Relaxed structures: La2GeBr2

One point defect at a time was put into La2GeBr2: Br-on-La antisite; Br interstitial. The perfect cell has 35 atoms. Its lattice was held, and the atoms relaxed.

La2GeBr2 (P-3m1), relaxed in r2SCAN+D3(BJ):
{"group": "P-3m1", "cell": {"a": 4.418, "c": 9.881}, "sites": [["Br", "2d", "1/3", "2/3", 0.3495], ["Ge", "1a", 0, 0, 0], ["La", "2d", "1/3", "2/3", 0.8279]]}

La2GeBr2 (P-3m1), relaxed in rVV10:
{"group": "P-3m1", "cell": {"a": 4.458, "c": 9.783}, "sites": [["Br", "2d", "1/3", "2/3", 0.3556], ["Ge", "1a", 0, 0, 0], ["La", "2d", "1/3", "2/3", 0.8243]]}

La2GeBr2 (P-3m1), relaxed in r2SCAN+rVV10:
{"group": "P-3m1", "cell": {"a": 4.417, "c": 9.847}, "sites": [["Br", "2d", "1/3", "2/3", 0.3507], ["Ge", "1a", 0, 0, 0], ["La", "2d", "1/3", "2/3", 0.8272]]}

A neutral Br-on-La antisite in La2GeBr2 (P-3m1), 35-atom cell, relaxed in r2SCAN+D3(BJ):
{"group": "P3", "cell": {"a": 11.69, "c": 9.881}, "sites": [["Br", "1a", 0, 0, 0.3568], ["Br", "1c", "2/3", "1/3", 0.0392], ["Br", "1c", "2/3", "1/3", 0.6545], ["Br", "3d", 0.0942, 0.4736, 0.6515], ["Br", "3d", 0.1403, 0.7113, 0.3569], ["Br", "3d", 0.2369, 0.1873, 0.654], ["Br", "3d", 0.4228, 0.1369, 0.3487], ["Ge", "1b", "1/3", "2/3", 0.002], ["Ge", "3d", 0.049, 0.2387, 0.004], ["Ge", "3d", 0.4624, 0.3854, 0.9988], ["La", "1a", 0, 0, 0.8339], ["La", "3d", 0.096, 0.4725, 0.1826], ["La", "3d", 0.1468, 0.7181, 0.8261], ["La", "3d", 0.2396, 0.1871, 0.1833], ["La", "3d", 0.4274, 0.1427, 0.832]]}

A neutral Br-on-La antisite in La2GeBr2 (P-3m1), 35-atom cell, relaxed in rVV10:
{"group": "P3", "cell": {"a": 11.795, "c": 9.783}, "sites": [["Br", "1b", "1/3", "2/3", 0.0412], ["Br", "1b", "1/3", "2/3", 0.649], ["Br", "1c", "2/3", "1/3", 0.3639], ["Br", "3d", 0.0477, 0.2417, 0.6447], ["Br", "3d", 0.0947, 0.4741, 0.3518], ["Br", "3d", 0.2379, 0.1931, 0.3639], ["Br", "3d", 0.4804, 0.3844, 0.648], ["Ge", "1a", 0, 0, 0.0011], ["Ge", "3d", 0.1263, 0.7195, 0.9999], ["Ge", "3d", 0.4279, 0.1443, 0.0045], ["La", "1c", "2/3", "1/3", 0.8309], ["La", "3d", 0.043, 0.237, 0.1868], ["La", "3d", 0.0948, 0.4767, 0.8305], ["La", "3d", 0.2383, 0.1857, 0.82], ["La", "3d", 0.4798, 0.3859, 0.1878]]}

A neutral Br-on-La antisite in La2GeBr2 (P-3m1), 35-atom cell, relaxed in r2SCAN+rVV10:
{"group": "P3", "cell": {"a": 11.688, "c": 9.847}, "sites": [["Br", "1a", 0, 0, 0.6418], ["Br", "1c", "2/3", "1/3", 0.3463], ["Br", "1c", "2/3", "1/3", 0.9606], ["Br", "3d", 0.094, 0.6205, 0.3497], ["Br", "3d", 0.1403, 0.429, 0.6417], ["Br", "3d", 0.237, 0.0498, 0.3472], ["Br", "3d", 0.4243, 0.2863, 0.6509], ["Ge", "1b", "1/3", "2/3", 0.9981], ["Ge", "3d", 0.0492, 0.8105, 0.9959], ["Ge", "3d", 0.4623, 0.077, 0.001], ["La", "1a", 0, 0, 0.1667], ["La", "3d", 0.0961, 0.6235, 0.8167], ["La", "3d", 0.1467, 0.4286, 0.1748], ["La", "3d", 0.2395, 0.0524, 0.816], ["La", "3d", 0.4275, 0.2848, 0.1683]]}

A neutral Br interstitial in La2GeBr2 (P-3m1), 35-atom cell, relaxed in r2SCAN+D3(BJ):
{"group": "P3", "cell": {"a": 11.69, "c": 9.881}, "sites": [["Br", "1a", 0, 0, 0.3758], ["Br", "1b", "1/3", "2/3", 0.6518], ["Br", "1c", "2/3", "1/3", 0.3464], ["Br", "3d", 0.0449, 0.2415, 0.6499], ["Br", "3d", 0.0963, 0.4719, 0.3505], ["Br", "3d", 0.2898, 0.2341, 0.359], ["Br", "3d", 0.481, 0.3855, 0.6559], ["Ge", "1a", 0, 0, 0.9938], ["Ge", "3d", 0.1444, 0.7167, 0.0029], ["Ge", "3d", 0.4192, 0.1435, 0.9985], ["La", "1b", "1/3", "2/3", 0.178], ["La", "1c", "2/3", "1/3", 0.8284], ["La", "3d", 0.0451, 0.2274, 0.1907], ["La", "3d", 0.0959, 0.4757, 0.8302], ["La", "3d", 0.2356, 0.1923, 0.8239], ["La", "3d", 0.4878, 0.392, 0.1657]]}

A neutral Br interstitial in La2GeBr2 (P-3m1), 35-atom cell, relaxed in rVV10:
{"group": "P3", "cell": {"a": 11.795, "c": 9.783}, "sites": [["Br", "1a", 0, 0, 0.6453], ["Br", "1b", "1/3", "2/3", 0.3527], ["Br", "1c", "2/3", "1/3", 0.3823], ["Br", "3d", 0.043, 0.2373, 0.356], ["Br", "3d", 0.1491, 0.7199, 0.651], ["Br", "3d", 0.4241, 0.1358, 0.6441], ["Br", "3d", 0.4332, 0.3887, 0.3641], ["Ge", "1c", "2/3", "1/3", 0.9926], ["Ge", "3d", 0.0853, 0.4766, 0.9984], ["Ge", "3d", 0.2392, 0.1891, 0.0029], ["La", "1a", 0, 0, 0.1812], ["La", "1b", "1/3", "2/3", 0.8259], ["La", "3d", 0.0466, 0.237, 0.8271], ["La", "3d", 0.1548, 0.7254, 0.1681], ["La", "3d", 0.4389, 0.1507, 0.1941], ["La", "3d", 0.4742, 0.3765, 0.8194]]}

A neutral Br interstitial in La2GeBr2 (P-3m1), 35-atom cell, relaxed in r2SCAN+rVV10:
{"group": "P3", "cell": {"a": 11.688, "c": 9.847}, "sites": [["Br", "1a", 0, 0, 0.6231], ["Br", "1b", "1/3", "2/3", 0.3494], ["Br", "1c", "2/3", "1/3", 0.6523], ["Br", "3d", 0.0449, 0.8033, 0.3515], ["Br", "3d", 0.0962, 0.6242, 0.6484], ["Br", "3d", 0.2896, 0.0557, 0.6399], ["Br", "3d", 0.4813, 0.0956, 0.3451], ["Ge", "1a", 0, 0, 0.0064], ["Ge", "3d", 0.1444, 0.4277, 0.9971], ["Ge", "3d", 0.4191, 0.2756, 0.0015], ["La", "1b", "1/3", "2/3", 0.8214], ["La", "1c", "2/3", "1/3", 0.1721], ["La", "3d", 0.0451, 0.8177, 0.8085], ["La", "3d", 0.096, 0.6203, 0.1704], ["La", "3d", 0.2356, 0.0433, 0.177], ["La", "3d", 0.4878, 0.0958, 0.8338]]}
